Relaxed structures: Pnnm RuP2(101) on Fd-3m Ge(100)

1 cell of RuP2(101) on 2 of Ge(100), with [010] along [001]; the film is strained by −3.5% and −4.0% in the plane and +0.9% along its normal. The learned potential PET-MAD placed the film on the substrate, for up to three pairs of terminations. DFT then relaxed up to 6 Å on each side of the interface, with the rest of the substrate held and the rest of the film rigid, and the same atoms of each slab alone.

The interface (32 Ge, 4 H, 36 P and 18 Ru atoms), relaxed in r2SCAN+rVV10:
90
Lattice="4.0008 4.0008 0 -4.0008 4.0008 0 0 0 60.48" pbc="T T F"
H -1.188 2.007 7.7
H 1.194 2.016 7.695
H -1.188 6.008 7.7
H 1.194 6.016 7.695
Ge 0.005 2.009 8.64
Ge 0.005 6.01 8.64
Ge 0.003 0.008 10.017
Ge 0.003 4.009 10.017
Ge -1.997 4.005 11.426
Ge 2.004 4.005 11.426
Ge -2 2.005 12.847
Ge 2.001 2.005 12.847
Ge 0 2 14.264
Ge 0 6.001 14.264
Ge 0 0 15.678
Ge 0 4.001 15.678
Ge -2 4.001 17.093
Ge 2 4.001 17.093
Ge -2 2 18.507
Ge 2 2 18.507
Ge 0 2 19.922
Ge 0 6.001 19.922
Ge 0 0 21.336
Ge 0 4.001 21.336
Ge -2 4.001 22.751
Ge 2 4.001 22.751
Ge -2 2 24.165
Ge 2 2 24.165
Ge 0.004 6.022 25.522
Ge -0.005 2.022 25.629
Ge -0.014 4.11 26.998
Ge -0.002 7.952 26.997
Ge -2.008 4.011 28.445
Ge 1.993 4.041 28.397
Ge -1.326 2.011 29.751
Ge 1.248 2.086 29.762
P 0.976 3.818 31.825
P -0.03 6.769 31.895
Ru 1.942 5.8 32.146
Ru -2.019 5.865 32.237
P -1.086 3.828 32.428
P -0.027 0.836 32.535
P 1.925 2.854 34.299
P 0.92 5.841 34.295
Ru -1.057 4.824 34.719
Ru 2.94 4.843 34.713
P -0.052 2.819 35.156
P -3.043 3.827 35.158
P 1.9 4.88 36.827
P -1.109 5.879 36.82
Ru -0.089 3.864 37.262
Ru -0.09 7.864 37.264
P 0.928 1.847 37.702
P -2.078 2.854 37.699
P 2.871 3.909 39.363
P -0.139 4.908 39.356
Ru 0.882 2.893 39.798
Ru 0.88 6.894 39.8
P -1.108 1.883 40.235
P -2.102 4.878 40.238
P 0.832 3.937 41.892
P -0.159 6.94 41.899
Ru 1.852 1.923 42.334
Ru 1.851 5.923 42.336
P -0.137 0.913 42.771
P -1.131 3.907 42.774
P 1.802 2.967 44.428
P 0.811 5.969 44.435
Ru -1.178 4.953 44.87
Ru 2.821 4.952 44.872
P -0.161 2.937 45.31
P -3.167 3.943 45.307
P 1.782 4.998 46.971
P -1.228 5.997 46.964
Ru -0.207 3.982 47.406
Ru 3.792 3.982 47.407
P 0.81 1.966 47.846
P -2.197 2.973 47.843
P 2.769 4.009 49.507
P -0.232 5.008 49.504
Ru 0.779 3.005 49.91
Ru 0.77 7 49.911
P -1.211 1.989 50.366
P -2.211 4.987 50.365
P 0.808 3.994 52.217
P -0.213 6.973 52.225
Ru 1.767 1.948 52.357
Ru 1.835 6.016 52.357
P -0.219 1.021 52.892
P -1.238 4.002 52.888

The strained slab of Pnnm RuP2(101) alone (36 P and 18 Ru atoms), relaxed in r2SCAN+rVV10:
54
Lattice="4.0008 4.0008 0 -4.0008 4.0008 0 0 0 34.56" pbc="T T F"
P 0.889 4.029 6.655
P -0.116 7.026 6.652
Ru 1.879 2.079 7.148
Ru 1.834 6.035 7.149
P -0.11 1.012 7.465
P -1.1 4.023 7.464
P 1.903 3 9.19
P 0.912 6.009 9.191
Ru -1.069 4.98 9.674
Ru 2.933 4.981 9.675
P -0.061 2.962 10.105
P -3.052 3.973 10.104
P 1.886 5.031 11.773
P -1.124 6.03 11.767
Ru -0.103 4.015 12.208
Ru 3.896 4.015 12.21
P 0.914 1.999 12.649
P -2.093 3.005 12.646
P 2.856 4.061 14.309
P -0.153 5.059 14.302
Ru 0.867 3.044 14.745
Ru 0.866 7.045 14.746
P -1.122 2.035 15.181
P -2.116 5.029 15.184
P 0.817 4.089 16.838
P -0.174 7.091 16.845
Ru 1.838 2.074 17.28
Ru 1.836 6.074 17.282
P -0.152 1.064 17.718
P -1.146 4.058 17.72
P 1.788 3.118 19.374
P 0.797 6.12 19.381
Ru -1.192 5.104 19.817
Ru 2.807 5.104 19.818
P -0.175 3.088 20.256
P -3.182 4.095 20.253
P 1.767 5.15 21.917
P -1.242 6.149 21.91
Ru -0.222 4.133 22.352
Ru 3.778 4.133 22.354
P 0.795 2.117 22.792
P -2.211 3.124 22.79
P -0.247 5.159 24.45
P 2.754 4.16 24.453
Ru 0.765 3.156 24.856
Ru 0.756 7.152 24.857
P -1.226 2.14 25.312
P -2.225 5.138 25.311
P 0.794 4.145 27.163
P -0.227 7.125 27.171
Ru 1.752 2.099 27.303
Ru 1.82 6.167 27.303
P -0.233 1.172 27.838
P -1.253 4.153 27.834
